Relaxed crystal structures

UGeO4 (I41/a), relaxed in r2SCAN+U:
{"group": "I4_1/a", "origin": 2, "cell": {"a": 5.094, "c": 11.318}, "sites": [["U", "4a", 0, 0.25, 0.125], ["Ge", "4b", 0, 0.25, 0.625], ["O", "16f", 0.1569, 0.0057, 0.2962]]}

CaUO4 (R-3m), relaxed in r2SCAN+U:
{"group": "R-3m", "cell": {"a": 3.88, "c": 17.586}, "sites": [["U", "3a", 0, 0, 0], ["Ca", "3b", 0, 0, 0.5], ["O", "6c", 0, 0, 0.1117], ["O", "6c", 0, 0, 0.363]]}
